Relaxed structures: P4/nmm InBi(102) on Pnna BiNbO4(010)

1 cell of InBi(102) on 2 of BiNbO4(010), with [010] along [001]; the film is strained by +3.1% and +2.3% in the plane and −2.9% along its normal. The learned potential PET-MAD placed the film on the substrate, for up to three pairs of terminations. DFT then relaxed up to 6 Å on each side of the interface, with the rest of the substrate held and the rest of the film rigid, and the same atoms of each slab alone.

The interface (28 Bi, 12 In, 16 Nb and 64 O atoms), relaxed in r2SCAN+rVV10:
120
Lattice="4.9798 0 0 0 11.3611 0 0 0 50.4" pbc="T T F"
Bi 3.579 4.158 6.892
Bi 3.579 9.838 6.892
O 4.368 2.336 7.468
O 4.368 8.016 7.468
O 0.292 5.044 7.612
O 0.292 10.724 7.612
O 2.464 0.698 8.671
O 2.586 3.715 8.688
O 2.464 6.378 8.671
O 2.586 9.396 8.688
Nb 3.707 1.892 9.237
Nb 3.707 7.573 9.237
Nb 1.115 4.854 9.351
Nb 1.115 10.535 9.351
O 4.965 0.695 10.02
O 0.068 3.488 9.991
O 4.965 6.376 10.02
O 0.068 9.169 9.991
O 2.889 2.359 11.007
O 2.889 8.04 11.007
O 2.036 5.189 11.107
O 2.036 10.87 11.107
Bi 1.369 1.42 12.201
Bi 3.611 4.26 12.201
Bi 1.369 7.101 12.201
Bi 3.611 9.941 12.201
O 2.907 0.469 13.355
O 2.073 3.31 13.355
O 2.907 6.15 13.355
O 2.073 8.99 13.355
O 0.025 2.041 14.449
O 4.955 4.881 14.449
O 0.025 7.722 14.449
O 4.955 10.562 14.449
Nb 3.735 0.859 15.119
Nb 1.245 3.699 15.119
Nb 3.735 6.54 15.119
Nb 1.245 9.38 15.119
O 2.465 2.041 15.789
O 2.515 4.881 15.789
O 2.465 7.722 15.789
O 2.515 10.562 15.789
O 4.563 0.469 16.883
O 0.417 3.31 16.883
O 4.563 6.15 16.883
O 0.417 8.99 16.883
Bi 1.121 1.42 18.037
Bi 3.859 4.26 18.037
Bi 1.121 7.101 18.037
Bi 3.859 9.941 18.037
O 4.563 2.371 19.191
O 0.417 5.211 19.191
O 4.563 8.052 19.191
O 0.417 10.892 19.191
O 2.465 0.799 20.285
O 2.515 3.639 20.285
O 2.465 6.48 20.285
O 2.515 9.32 20.285
Nb 3.735 1.981 20.955
Nb 1.245 4.821 20.955
Nb 3.735 7.662 20.955
Nb 1.245 10.502 20.955
O 0.025 0.799 21.625
O 4.955 3.639 21.625
O 0.025 6.48 21.625
O 4.955 9.32 21.625
O 2.907 2.371 22.719
O 2.073 5.211 22.719
O 2.907 8.052 22.719
O 2.073 10.892 22.719
Bi 1.369 1.42 23.873
Bi 3.611 4.26 23.873
Bi 1.369 7.101 23.873
Bi 3.611 9.941 23.873
O 2.936 0.476 25.019
O 2.894 6.141 25.008
O 2.072 3.326 25.052
O 2.088 9.003 25.075
O 0.137 1.909 26.126
O 4.785 4.733 26.134
O 0.059 7.638 26.1
O 4.841 10.411 26.152
Nb 3.831 0.765 26.771
Nb 3.851 6.406 26.752
Nb 1.265 9.362 26.843
Nb 1.254 3.686 26.861
O 2.598 2.076 27.391
O 2.482 7.693 27.435
O 2.243 5.117 27.55
O 2.376 10.665 27.489
O 0.542 3.155 28.505
O 4.587 6.146 28.505
O 4.632 0.37 28.57
O 0.499 8.786 28.601
Bi 1.457 6.83 29.122
Bi 1.452 1.405 29.326
In 4.427 10.066 29.983
Bi 4.14 2.764 31.218
Bi 1.972 9.969 31.708
In 1.659 1.478 32.654
Bi 4.732 7.288 32.717
In 4.726 4.379 33.57
In 2.238 6.449 34.359
Bi 4.792 0.276 34.988
Bi 2.216 3.343 35.027
In 4.79 8.634 35.464
In 2.306 10.82 36.609
Bi 4.799 4.807 37.209
Bi 2.307 7.749 37.158
In 4.796 1.733 37.756
In 2.309 4.002 38.816
Bi 4.818 9.229 39.304
Bi 2.305 0.941 39.404
In 4.802 6.176 39.956
In 2.322 8.34 40.924
Bi 4.813 2.256 41.519
Bi 2.308 5.356 41.533
In 4.808 10.558 42.022
In 2.32 1.333 42.865
Bi 2.315 9.79 43.611

The strained slab of P4/nmm InBi(102) alone (12 Bi and 12 In atoms), relaxed in r2SCAN+rVV10:
24
Lattice="4.9798 0 0 0 11.3611 0 0 0 25.92" pbc="T T F"
Bi 0.007 2.681 6.413
In 0.007 11.211 7.311
In 2.497 1.919 8.059
Bi 0.007 7.107 8.525
Bi 2.497 10.146 8.596
In 0.012 4.109 9.132
In 2.498 6.272 10.182
Bi 0.009 0.251 10.733
Bi 2.504 3.242 10.797
In 0.01 8.477 11.23
In 2.499 10.781 12.387
Bi 2.499 7.71 12.937
Bi 0.012 4.768 12.987
In 0.01 1.694 13.535
In 2.502 3.963 14.594
Bi 0.032 9.19 15.083
Bi 2.498 0.902 15.183
In 0.015 6.138 15.735
In 2.515 8.301 16.703
Bi 0.026 2.217 17.298
Bi 2.501 5.317 17.312
In 0.021 10.519 17.801
In 2.513 1.294 18.643
Bi 2.508 9.752 19.39
